Relaxed structures from a DFT study of an adlayer of SiF on Ru/Si-terminated CsCl-type RuSi(110)

They can include metastable forms and reference structures, such as a clean host or a free molecule. Learned potentials proposed many of the starting structures, and made any amorphous part.

A slab (F12Ru32Si44), relaxed in rev-vdW-DF2 with the first 32 atoms held:
88
Lattice="10.1525 0 0 -3.3842 9.5719 0 0 0 25" pbc="T T F"
Ru 0.846 1.196 6
Si 3.384 1.196 6
Ru 5.922 1.196 6
Si 8.46 1.196 6
Si 0 3.59 6
Ru 2.538 3.59 6
Si 5.076 3.59 6
Ru 7.614 3.59 6
Ru -0.846 5.982 6
Si 1.692 5.982 6
Ru 4.23 5.982 6
Si 6.768 5.982 6
Si -1.692 8.375 6
Ru 0.846 8.375 6
Si 3.384 8.375 6
Ru 5.922 8.375 6
Si 0 0 8.072
Ru 2.538 0 8.072
Si 5.076 0 8.072
Ru 7.614 0 8.072
Ru -0.846 2.393 8.072
Si 1.692 2.393 8.072
Ru 4.23 2.393 8.072
Si 6.768 2.393 8.072
Si -1.692 4.786 8.072
Ru 0.846 4.786 8.072
Si 3.384 4.786 8.072
Ru 5.922 4.786 8.072
Ru -2.538 7.179 8.072
Si 0 7.179 8.072
Ru 2.538 7.179 8.072
Si 5.076 7.179 8.072
Si 8.466 1.243 10.126
Si 5.041 3.579 10.115
Ru -0.801 5.948 10.114
Si 1.697 5.997 10.143
Si 6.779 5.999 10.095
Si -1.686 8.418 10.123
Ru 5.927 8.377 10.098
Ru 0.837 1.217 10.206
Ru 5.859 1.206 10.181
Si -0.014 3.577 10.193
Ru 2.505 3.611 10.181
Ru 7.635 3.608 10.175
Ru 4.289 6.008 10.163
Si 3.379 8.393 10.163
Si 3.379 1.194 10.329
Ru 0.874 8.365 10.288
Si 6.617 2.5 12.029
Si 3.398 4.847 11.989
Si 8.363 4.956 12.087
Si -0.326 7.165 12.085
Si 6.663 9.431 12.085
Ru 7.626 0.109 12.178
Si 1.62 2.446 12.234
Si 5.218 7.247 12.166
Si 1.831 9.396 12.341
Ru 2.822 7.147 12.545
Ru 2.262 0.103 12.603
Ru -0.755 2.358 12.552
Ru 3.998 2.61 12.608
Ru 0.933 4.818 12.587
Ru 5.844 4.865 12.714
Ru 7.481 7.245 13.002
Si 3.995 0.771 14.063
Si 0.49 0.904 14.248
Si 7.707 1.744 14.182
Si 1.093 6.644 14.222
Si 5.742 3.058 14.331
Si 2.666 3.973 14.264
Si -0.683 4.089 14.287
Si 4.16 5.727 14.304
Si 3.923 8.495 14.275
Si -0.869 7.963 14.439
Si 7.503 5.382 14.499
Si 6.212 8.413 14.814
F 2.987 8.833 15.547
F 4.155 0.73 15.648
F 1.08 1.443 15.631
F 8.18 1.364 15.699
F 2.417 3.422 15.737
F 1.582 6.272 15.726
F 5.266 3.353 15.845
F -0.206 3.774 15.791
F 4.523 6.209 15.802
F -1.129 8.334 15.983
F 7.13 5.492 16.056
F 6.441 8.114 16.371

A slab (F12Ru32Si44), relaxed in rev-vdW-DF2 with the first 32 atoms held:
88
Lattice="10.1525 0 0 -3.3842 9.5719 0 0 0 25" pbc="T T F"
Ru 0.846 1.196 6
Si 3.384 1.196 6
Ru 5.922 1.196 6
Si 8.46 1.196 6
Si 0 3.59 6
Ru 2.538 3.59 6
Si 5.076 3.59 6
Ru 7.614 3.59 6
Ru -0.846 5.982 6
Si 1.692 5.982 6
Ru 4.23 5.982 6
Si 6.768 5.982 6
Si -1.692 8.375 6
Ru 0.846 8.375 6
Si 3.384 8.375 6
Ru 5.922 8.375 6
Si 0 0 8.072
Ru 2.538 0 8.072
Si 5.076 0 8.072
Ru 7.614 0 8.072
Ru -0.846 2.393 8.072
Si 1.692 2.393 8.072
Ru 4.23 2.393 8.072
Si 6.768 2.393 8.072
Si -1.692 4.786 8.072
Ru 0.846 4.786 8.072
Si 3.384 4.786 8.072
Ru 5.922 4.786 8.072
Ru -2.538 7.179 8.072
Si 0 7.179 8.072
Ru 2.538 7.179 8.072
Si 5.076 7.179 8.072
Si 6.804 6.011 10.047
Ru 5.886 8.419 10.048
Si 8.484 1.239 10.112
Si 5.047 3.569 10.113
Ru -0.786 5.942 10.11
Si -1.691 8.425 10.118
Ru 0.824 1.243 10.201
Ru 5.862 1.194 10.204
Si -0.005 3.591 10.182
Ru 2.514 3.621 10.197
Ru 7.639 3.604 10.184
Si 1.718 5.996 10.161
Ru 4.305 6.003 10.157
Si 3.397 8.387 10.197
Ru 0.896 8.346 10.345
Si 3.375 1.168 10.393
Si 6.642 2.48 12.032
Si 3.444 4.835 12.001
Si 8.322 4.974 12.109
Si -0.465 7.119 12.122
Si 5.423 7.109 12.133
Si 6.731 9.143 12.113
Ru 7.723 0.195 12.209
Si 1.581 2.447 12.224
Si 1.947 9.355 12.364
Ru 2.258 0.044 12.499
Ru -0.801 2.575 12.504
Ru 3.975 2.585 12.632
Ru 0.99 4.925 12.598
Ru 3.008 7.162 12.565
Ru 5.893 4.766 12.791
Ru 7.564 7.112 13.352
Si 4.01 0.687 14.022
Si 0.456 0.944 14.144
Si 7.761 1.751 14.192
Si 1.24 6.75 14.214
Si 2.699 3.986 14.307
Si -0.605 4.116 14.343
Si 4.225 5.714 14.326
Si 4.053 8.531 14.298
Si 5.72 2.971 14.38
Si -0.786 7.995 14.581
Si 7.516 5.27 14.732
Si 6.31 8.444 14.962
F 1.266 1.494 15.42
F 3.065 8.884 15.532
F 4.214 0.719 15.608
F 8.266 1.452 15.716
F 1.676 6.349 15.728
F 2.479 3.518 15.814
F -0.081 3.73 15.812
F 4.634 6.235 15.803
F 5.26 3.247 15.898
F -0.925 8.399 16.131
F 7.13 5.226 16.285
F 6.491 8.314 16.549

A slab (F14Ru32Si46), relaxed in rev-vdW-DF2 with the first 32 atoms held:
92
Lattice="10.1525 0 0 -3.3842 9.5719 0 0 0 25" pbc="T T F"
Ru 0.846 1.196 6
Si 3.384 1.196 6
Ru 5.922 1.196 6
Si 8.46 1.196 6
Si 0 3.59 6
Ru 2.538 3.59 6
Si 5.076 3.59 6
Ru 7.614 3.59 6
Ru -0.846 5.982 6
Si 1.692 5.982 6
Ru 4.23 5.982 6
Si 6.768 5.982 6
Si -1.692 8.375 6
Ru 0.846 8.375 6
Si 3.384 8.375 6
Ru 5.922 8.375 6
Si 0 0 8.072
Ru 2.538 0 8.072
Si 5.076 0 8.072
Ru 7.614 0 8.072
Ru -0.846 2.393 8.072
Si 1.692 2.393 8.072
Ru 4.23 2.393 8.072
Si 6.768 2.393 8.072
Si -1.692 4.786 8.072
Ru 0.846 4.786 8.072
Si 3.384 4.786 8.072
Ru 5.922 4.786 8.072
Ru -2.538 7.179 8.072
Si 0 7.179 8.072
Ru 2.538 7.179 8.072
Si 5.076 7.179 8.072
Ru 5.894 1.155 9.992
Ru 0.84 8.356 10.002
Si 3.425 1.125 10.139
Ru 0.828 1.253 10.123
Ru 7.536 3.567 10.108
Si 6.822 5.931 10.097
Si 8.367 1.107 10.243
Si 5.095 3.542 10.222
Si -0.063 3.57 10.208
Ru 2.555 3.632 10.198
Ru -0.829 5.902 10.19
Si 1.656 5.997 10.185
Ru 4.246 6.012 10.197
Si -1.612 8.399 10.19
Si 3.427 8.379 10.201
Ru 5.991 8.361 10.257
Si 2.008 2.166 12.028
Si 3.3 4.967 12.149
Si 5.931 0.186 12.173
Ru 4.455 2.096 12.242
Ru 9.091 2.333 12.181
Si 5.525 6.754 12.226
Ru 2.369 7.266 12.224
Si 0.299 0.143 12.279
Si 0.193 8.695 12.266
Si 6.678 3.348 12.405
Si -1.542 4.96 12.42
Ru -1.973 7.487 12.422
Ru 0.906 4.542 12.54
Ru 4.734 9.062 12.819
Si 0.232 6.649 13.56
Ru 2.405 0.538 13.834
Si 7.473 1.482 13.899
Si 0.499 2.558 13.941
Si 4.549 4.088 13.865
Ru 6.614 5.334 13.912
Si 3.519 7.514 14.356
Si 7.202 7.508 14.568
Si 4.18 1.76 14.739
Si 2.248 4.473 14.74
F 5.959 1.361 15.002
Si 5.631 9.22 15.046
Si -0.184 8.298 15.234
F 2.533 8.376 15.335
F 1.978 5.862 15.545
Si 0.913 0.738 15.559
Si 8.834 2.404 15.578
Si 7.946 4.646 15.738
Si 5.094 6.111 15.676
F -1.78 7.61 15.945
F 1.832 3.511 15.995
F -0.761 5.333 16.06
F 4.116 2.096 16.308
F 4.776 9.167 16.422
F 4.283 5.04 16.586
F 0.39 8.448 16.713
F 5.806 6.902 16.902
F 1.21 0.857 17.116
F 8.927 2.102 17.16
F 7.27 4.552 17.192

A slab (F14Ru32Si46), relaxed in rev-vdW-DF2 with the first 32 atoms held:
92
Lattice="10.1525 0 0 -3.3842 9.5719 0 0 0 25" pbc="T T F"
Ru 0.846 1.196 6
Si 3.384 1.196 6
Ru 5.922 1.196 6
Si 8.46 1.196 6
Si 0 3.59 6
Ru 2.538 3.59 6
Si 5.076 3.59 6
Ru 7.614 3.59 6
Ru -0.846 5.982 6
Si 1.692 5.982 6
Ru 4.23 5.982 6
Si 6.768 5.982 6
Si -1.692 8.375 6
Ru 0.846 8.375 6
Si 3.384 8.375 6
Ru 5.922 8.375 6
Si 0 0 8.072
Ru 2.538 0 8.072
Si 5.076 0 8.072
Ru 7.614 0 8.072
Ru -0.846 2.393 8.072
Si 1.692 2.393 8.072
Ru 4.23 2.393 8.072
Si 6.768 2.393 8.072
Si -1.692 4.786 8.072
Ru 0.846 4.786 8.072
Si 3.384 4.786 8.072
Ru 5.922 4.786 8.072
Ru -2.538 7.179 8.072
Si 0 7.179 8.072
Ru 2.538 7.179 8.072
Si 5.076 7.179 8.072
Ru 5.865 1.193 10.086
Si 8.386 1.173 10.097
Si 5.08 3.548 10.064
Si 0.006 3.612 10.138
Ru 7.528 3.637 10.114
Ru 0.921 8.328 10.088
Ru 5.965 8.306 10.13
Si -1.703 8.382 10.105
Si 3.382 8.38 10.054
Ru 0.844 1.134 10.209
Ru 2.532 3.584 10.238
Si 6.734 5.933 10.231
Ru -0.814 5.992 10.195
Si 3.32 1.102 10.258
Ru 4.148 6.032 10.254
Si 1.678 5.941 10.444
Si 5.436 0.026 12.126
Ru 9.112 2.403 12.061
Si -1.595 4.785 12.114
Si 4.995 7.556 12.148
Si -0.191 7.84 12.077
Si 9.809 0.038 12.191
Si 6.782 1.949 12.246
Si 1.582 2.413 12.154
Si 4.259 4.622 12.193
Ru 4.175 2.106 12.366
Ru 0.75 4.703 12.515
Ru 7.671 6.985 12.604
Ru 2.299 7.346 12.577
Ru 6.461 4.177 12.943
Ru 1.913 0.174 12.958
Ru 4.283 9.564 13.555
Si 2.562 5.442 13.901
Si -0.635 6.089 14.072
Si 3.49 3.343 14.242
Si 6 6.086 14.228
Si 3.948 0.604 14.329
Si 9.011 1.832 14.32
Si 4.037 7.455 14.544
Si 1.091 3.52 14.63
Si 0.849 7.845 14.615
Si -2.427 8.263 14.609
Si 1.069 1.225 14.973
Si 6.17 0.938 15.174
Si 6.373 3.314 15.194
F -1.288 5.348 15.346
Si 5.784 9.245 15.368
F 8.438 2.798 15.542
F 2.357 5.634 15.526
F 4.428 3.653 15.617
F 3.4 1.279 15.773
F 6.417 6.229 15.808
F -1.585 7.954 15.965
F 0.687 3.961 16.122
F 3.841 7.466 16.151
F 1.25 7.801 16.172
F 1.154 1.096 16.583
F 6.234 0.503 16.722
F 6.593 3.87 16.674
F 5.514 9.419 16.925

A slab (F14Ru32Si46), relaxed in rev-vdW-DF2 with the first 32 atoms held:
92
Lattice="10.1525 0 0 -3.3842 9.5719 0 0 0 25" pbc="T T F"
Ru 0.846 1.196 6
Si 3.384 1.196 6
Ru 5.922 1.196 6
Si 8.46 1.196 6
Si 0 3.59 6
Ru 2.538 3.59 6
Si 5.076 3.59 6
Ru 7.614 3.59 6
Ru -0.846 5.982 6
Si 1.692 5.982 6
Ru 4.23 5.982 6
Si 6.768 5.982 6
Si -1.692 8.375 6
Ru 0.846 8.375 6
Si 3.384 8.375 6
Ru 5.922 8.375 6
Si 0 0 8.072
Ru 2.538 0 8.072
Si 5.076 0 8.072
Ru 7.614 0 8.072
Ru -0.846 2.393 8.072
Si 1.692 2.393 8.072
Ru 4.23 2.393 8.072
Si 6.768 2.393 8.072
Si -1.692 4.786 8.072
Ru 0.846 4.786 8.072
Si 3.384 4.786 8.072
Ru 5.922 4.786 8.072
Ru -2.538 7.179 8.072
Si 0 7.179 8.072
Ru 2.538 7.179 8.072
Si 5.076 7.179 8.072
Ru 0.855 8.297 10.013
Ru 5.872 1.163 10.135
Si -0.008 3.594 10.099
Ru 4.229 6.004 10.12
Si -1.707 8.344 10.145
Si 3.334 8.392 10.077
Ru 0.943 1.151 10.182
Si 8.426 1.206 10.152
Si 5.042 3.534 10.165
Ru 7.497 3.613 10.177
Ru 2.489 3.654 10.158
Ru -0.867 5.946 10.168
Si 1.641 5.962 10.201
Ru 5.952 8.361 10.157
Si 6.721 5.969 10.271
Si 3.339 0.947 10.479
Ru -0.814 2.478 12.043
Si 3.52 4.825 11.999
Si 8.444 4.762 12.148
Si 9.858 0.147 12.213
Ru 4.162 2.42 12.23
Si 1.694 2.623 12.185
Ru 2.416 7.244 12.193
Si -0.023 7.964 12.163
Si 4.784 8 12.192
Si 6.896 2.311 12.252
Si 5.913 0.125 12.352
Ru -2.391 7.148 12.469
Ru 0.758 4.847 12.559
Ru 6.033 4.593 12.672
Ru 2.045 0.372 12.917
Ru 7.904 0.514 13.732
Si -0.698 6.174 14.009
Si 4.213 0.129 14.062
Si 2.492 5.726 14.062
Si 5.838 6.5 14.066
Si 4.088 3.916 14.19
Si -2.465 8.482 14.428
Si 3.873 7.835 14.468
Si 0.643 3.556 14.619
Si 1.825 1.555 14.949
Si 8.666 2.488 14.907
Si 6.651 3.603 14.853
Si 6.009 1.271 15.149
F -1.474 5.387 15.235
Si 0.419 7.716 15.439
F 1.761 6.296 15.537
Si 5.941 9.516 15.513
F 6.313 6.528 15.637
F 4.011 3.766 15.807
F -1.494 8.175 15.837
F 3.405 7.941 16.024
F 2.966 1.438 16.09
F 0.76 4.195 16.114
F 0.616 1.002 16.159
F 6.49 4.217 16.33
F 8.707 2.382 16.558
F 6.045 0.964 16.727
F 0.611 7.84 17.012
F 5.593 9.075 16.995

A slab (F14Ru32Si46), relaxed in rev-vdW-DF2 with the first 32 atoms held:
92
Lattice="10.1525 0 0 -3.3842 9.5719 0 0 0 25" pbc="T T F"
Ru 0.846 1.196 6
Si 3.384 1.196 6
Ru 5.922 1.196 6
Si 8.46 1.196 6
Si 0 3.59 6
Ru 2.538 3.59 6
Si 5.076 3.59 6
Ru 7.614 3.59 6
Ru -0.846 5.982 6
Si 1.692 5.982 6
Ru 4.23 5.982 6
Si 6.768 5.982 6
Si -1.692 8.375 6
Ru 0.846 8.375 6
Si 3.384 8.375 6
Ru 5.922 8.375 6
Si 0 0 8.072
Ru 2.538 0 8.072
Si 5.076 0 8.072
Ru 7.614 0 8.072
Ru -0.846 2.393 8.072
Si 1.692 2.393 8.072
Ru 4.23 2.393 8.072
Si 6.768 2.393 8.072
Si -1.692 4.786 8.072
Ru 0.846 4.786 8.072
Si 3.384 4.786 8.072
Ru 5.922 4.786 8.072
Ru -2.538 7.179 8.072
Si 0 7.179 8.072
Ru 2.538 7.179 8.072
Si 5.076 7.179 8.072
Ru 7.617 3.553 10.011
Ru 5.867 1.235 10.111
Ru -0.798 5.929 10.127
Si 1.651 6.027 10.123
Si -1.826 8.388 10.098
Ru 0.884 8.367 10.14
Si 3.357 8.423 10.094
Si 3.348 1.199 10.16
Si 8.374 1.165 10.204
Si -0.027 3.557 10.152
Si 5.035 3.621 10.172
Si 6.714 5.922 10.177
Ru 4.247 5.959 10.205
Ru 5.882 8.345 10.154
Ru 0.798 1.19 10.272
Ru 2.522 3.588 10.312
Si 8.38 4.755 11.977
Si -0.452 7.916 12
Si 5.256 0.105 12.126
Si 6.584 3.078 12.12
Si 1.723 2.297 12.227
Si 3.06 5.351 12.165
Ru 8.902 2.411 12.285
Ru 7.526 6.915 12.251
Si 4.846 7.377 12.274
Si 6.104 9.567 12.283
Ru 0.677 4.585 12.616
Ru 4.373 2.441 12.676
Ru 1.697 7.391 12.93
Ru 5.368 5.13 13.122
Ru -1.897 9.419 13.266
Ru 3.932 9.394 13.481
Si -0.877 6.032 13.842
Si 2.968 1.322 14.093
Si 5.733 1.437 14.305
Si 0.238 2.946 14.371
Si 8.02 1.941 14.489
Si 3.764 4.068 14.475
Si 1.867 5.446 14.506
Si 7.175 7.753 14.541
Si -0.125 8.121 14.486
Si 6.751 4.058 14.81
Si 3.009 7.765 14.888
F 8.285 4.99 14.997
Si 4.983 6.509 15.037
Si 0.534 0.79 15.269
Si 5.32 9.082 15.348
F 2.836 1.727 15.658
F 5.261 1.137 15.812
F 0.012 3.665 15.817
F 4.122 3.748 16.014
F 1.251 5.752 15.97
F -2.408 7.257 15.989
F 0.068 8.534 16.019
F 8.181 1.957 16.137
F 6.582 4.034 16.393
F 2.508 8.1 16.365
F 5.24 6.142 16.577
F 0.97 0.602 16.8
F 4.947 8.929 16.896

A slab (F15Ru32Si47), relaxed in rev-vdW-DF2 with the first 32 atoms held:
94
Lattice="10.1525 0 0 -3.3842 9.5719 0 0 0 25" pbc="T T F"
Ru 0.846 1.196 6
Si 3.384 1.196 6
Ru 5.922 1.196 6
Si 8.46 1.196 6
Si 0 3.59 6
Ru 2.538 3.59 6
Si 5.076 3.59 6
Ru 7.614 3.59 6
Ru -0.846 5.982 6
Si 1.692 5.982 6
Ru 4.23 5.982 6
Si 6.768 5.982 6
Si -1.692 8.375 6
Ru 0.846 8.375 6
Si 3.384 8.375 6
Ru 5.922 8.375 6
Si 0 0 8.072
Ru 2.538 0 8.072
Si 5.076 0 8.072
Ru 7.614 0 8.072
Ru -0.846 2.393 8.072
Si 1.692 2.393 8.072
Ru 4.23 2.393 8.072
Si 6.768 2.393 8.072
Si -1.692 4.786 8.072
Ru 0.846 4.786 8.072
Si 3.384 4.786 8.072
Ru 5.922 4.786 8.072
Ru -2.538 7.179 8.072
Si 0 7.179 8.072
Ru 2.538 7.179 8.072
Si 5.076 7.179 8.072
Ru 5.957 1.205 10.049
Si 0.015 3.485 10.016
Ru 5.863 8.346 10.023
Si 5.068 3.592 10.117
Ru 7.692 3.594 10.136
Si 1.693 5.912 10.144
Ru -0.869 6.038 10.109
Si 6.73 6.031 10.118
Si -1.751 8.392 10.089
Si 8.441 1.106 10.15
Ru 0.845 1.159 10.172
Ru 2.508 3.566 10.194
Ru 4.19 6.016 10.245
Ru 0.855 8.393 10.184
Si 3.377 8.431 10.181
Si 3.421 1.187 10.261
Ru 0.298 4.403 12.143
Si 8.069 5.112 12.091
Ru -2.566 7.427 12.123
Ru 4.483 2.42 12.181
Si 6.801 2.887 12.218
Si 0.398 6.778 12.174
Si 5.234 7.068 12.234
Si 6.812 0.493 12.278
Ru 9.067 1.938 12.321
Si 1.731 2.431 12.317
Si 4.155 4.765 12.339
Si -0.416 8.932 12.286
Ru 2.731 7.714 12.551
Si 0.601 0.238 12.688
Si 2.087 5.401 13.362
Si -1.277 3.813 13.909
Ru 6.383 4.571 13.858
Ru 5.113 9.072 13.883
Ru 2.802 0.922 14.109
Si 1.314 8.836 14.147
Si 3.996 3.073 14.434
Si 3.787 7.274 14.728
Si 9.41 1.49 14.836
F -1.408 6.702 14.805
F 1.69 5.348 14.937
F 0.796 7.746 15.228
Si 4.53 5.146 15.311
Si 6.929 0.523 15.351
Si 6.423 2.846 15.432
F -0.708 4.238 15.373
Si 7.328 6.08 15.412
Si 1.388 2.049 15.608
Si 4.557 1.147 15.689
Si 6.374 8.214 15.694
Si -1.542 9.052 15.854
F 3.06 7.54 16.159
F 8.831 1.865 16.358
F 1.648 3.33 16.515
F 6.95 0.272 16.941
F 4.583 5.126 16.918
F 7.718 5.613 16.89
F 1.359 0.933 16.98
F 6.5 3.167 17.002
F -0.809 8.325 17.067
F 5.819 8.382 17.2
F 4.291 0.993 17.254

A slab (F15Ru32Si47), relaxed in rev-vdW-DF2 with the first 32 atoms held:
94
Lattice="10.1525 0 0 -3.3842 9.5719 0 0 0 25" pbc="T T F"
Ru 0.846 1.196 6
Si 3.384 1.196 6
Ru 5.922 1.196 6
Si 8.46 1.196 6
Si 0 3.59 6
Ru 2.538 3.59 6
Si 5.076 3.59 6
Ru 7.614 3.59 6
Ru -0.846 5.982 6
Si 1.692 5.982 6
Ru 4.23 5.982 6
Si 6.768 5.982 6
Si -1.692 8.375 6
Ru 0.846 8.375 6
Si 3.384 8.375 6
Ru 5.922 8.375 6
Si 0 0 8.072
Ru 2.538 0 8.072
Si 5.076 0 8.072
Ru 7.614 0 8.072
Ru -0.846 2.393 8.072
Si 1.692 2.393 8.072
Ru 4.23 2.393 8.072
Si 6.768 2.393 8.072
Si -1.692 4.786 8.072
Ru 0.846 4.786 8.072
Si 3.384 4.786 8.072
Ru 5.922 4.786 8.072
Ru -2.538 7.179 8.072
Si 0 7.179 8.072
Ru 2.538 7.179 8.072
Si 5.076 7.179 8.072
Ru 0.901 1.187 9.989
Ru 0.862 8.323 10.041
Si 8.479 1.134 10.145
Ru 5.888 1.176 10.141
Si 5.091 3.505 10.085
Si 0.032 3.586 10.136
Si -1.705 8.377 10.095
Si 3.336 8.424 10.089
Si 3.366 1.113 10.224
Ru 2.508 3.647 10.22
Ru 7.516 3.606 10.215
Ru -0.846 5.943 10.194
Si 6.746 5.96 10.236
Ru 4.139 6.147 10.178
Ru 6.011 8.343 10.202
Si 1.641 5.977 10.502
Ru -0.747 2.308 11.996
Si 4.121 4.664 11.964
Si 1.642 1.738 12.119
Si 8.45 4.71 12.139
Si -0.139 8.216 12.081
Si 4.93 7.554 12.174
Si 7.048 2.131 12.282
Si 5.689 0.213 12.37
Ru 4.116 2.135 12.381
Si 6.635 9.506 12.448
Ru -2.351 7.143 12.55
Ru 2.227 7.436 12.614
Ru 0.687 4.708 12.661
Ru 6.256 4.279 13.03
Si 2.565 3.499 13.526
Ru 2.304 0.086 13.69
Ru 7.826 0.119 13.691
Si -0.532 6.348 13.849
Si 2.178 5.695 14.239
Si 6.181 6.422 14.258
Si 4.011 7.383 14.469
Si 0.669 8.17 14.548
Si 4.407 4.705 14.551
Si 4.166 1.208 14.656
Si -0.57 3.81 14.65
Si -2.264 8.243 15.005
Si 9.034 1.593 15.071
Si 6.924 3.233 15.077
F 1.992 2.933 15.214
F -1.273 5.418 15.177
Si 6.349 0.957 15.326
Si 1.233 1.327 15.364
Si 5.723 8.705 15.527
F 1.666 5.666 15.76
F 6.538 6.059 15.83
F 3.499 7.331 16.023
F 4.425 4.366 16.122
F 1.11 8.225 16.091
F 3.847 1.765 16.16
F 0.026 3.812 16.164
F -1.61 7.653 16.351
F 7.044 3.804 16.571
F 8.72 1.648 16.686
F 6.368 0.477 16.85
F 1.387 1.134 16.939
F 5.491 8.553 17.092

A slab (F15Ru32Si47), relaxed in rev-vdW-DF2 with the first 32 atoms held:
94
Lattice="10.1525 0 0 -3.3842 9.5719 0 0 0 25" pbc="T T F"
Ru 0.846 1.196 6
Si 3.384 1.196 6
Ru 5.922 1.196 6
Si 8.46 1.196 6
Si 0 3.59 6
Ru 2.538 3.59 6
Si 5.076 3.59 6
Ru 7.614 3.59 6
Ru -0.846 5.982 6
Si 1.692 5.982 6
Ru 4.23 5.982 6
Si 6.768 5.982 6
Si -1.692 8.375 6
Ru 0.846 8.375 6
Si 3.384 8.375 6
Ru 5.922 8.375 6
Si 0 0 8.072
Ru 2.538 0 8.072
Si 5.076 0 8.072
Ru 7.614 0 8.072
Ru -0.846 2.393 8.072
Si 1.692 2.393 8.072
Ru 4.23 2.393 8.072
Si 6.768 2.393 8.072
Si -1.692 4.786 8.072
Ru 0.846 4.786 8.072
Si 3.384 4.786 8.072
Ru 5.922 4.786 8.072
Ru -2.538 7.179 8.072
Si 0 7.179 8.072
Ru 2.538 7.179 8.072
Si 5.076 7.179 8.072
Si 3.37 8.418 10.038
Ru 0.912 1.162 10.052
Si 3.387 1.169 10.138
Si 5.193 3.505 10.13
Ru 7.618 3.503 10.106
Si 0.035 3.6 10.127
Si 6.682 5.932 10.131
Ru -0.95 6.034 10.137
Ru 4.131 6.122 10.112
Si -1.75 8.393 10.077
Ru 5.897 1.149 10.236
Si 8.552 1.145 10.192
Ru 2.516 3.642 10.195
Ru 0.879 8.332 10.163
Ru 5.917 8.37 10.221
Si 1.647 6.017 10.342
Si 4.125 4.631 11.883
Si 8.34 4.617 11.998
Ru -0.619 2.319 12.099
Si -0.248 7.556 12.097
Si 1.895 0.607 12.249
Si 4.715 7.502 12.176
Ru 0.525 5.016 12.289
Si 2.022 9.555 12.315
Si 7.241 1.5 12.432
Ru 3.95 2.017 12.449
Si 1.717 3.01 12.423
Ru 7.108 6.657 12.395
Ru 2.19 7.255 12.833
Si 6.3 9.262 12.809
Ru 6.224 3.744 13.032
Si -1.19 6.128 13.879
Si 8.367 3.14 14.076
Si 3.921 3.859 14.055
Si 5.745 5.803 14.096
Ru -1.442 8.584 14.073
Ru 4.152 9.078 14.111
Si 1.914 5.085 14.155
Si 3.605 0.77 14.457
Si 0.852 8.069 14.627
Si 3.714 6.836 14.692
F 1.297 2.478 14.853
F -1.358 4.639 15.021
Si 6.097 2.867 15.273
Si 0.847 1.002 15.438
Si 8.629 1.244 15.394
Si 5.885 0.487 15.484
F 1.221 4.989 15.607
F 4.386 3.581 15.747
F 6.217 5.987 15.682
F 3.278 1.399 15.944
Si 5.587 8.364 16.047
F 1.007 7.542 16.14
F 3.391 6.376 16.214
Si -2.089 7.936 16.309
F 6.682 3.564 16.594
F -1.827 6.432 16.808
F 0.981 1.326 17.003
F 8.286 1.423 16.98
F 5.687 0.213 17.054
F 4.894 8.167 17.471
F -1.487 8.693 17.578
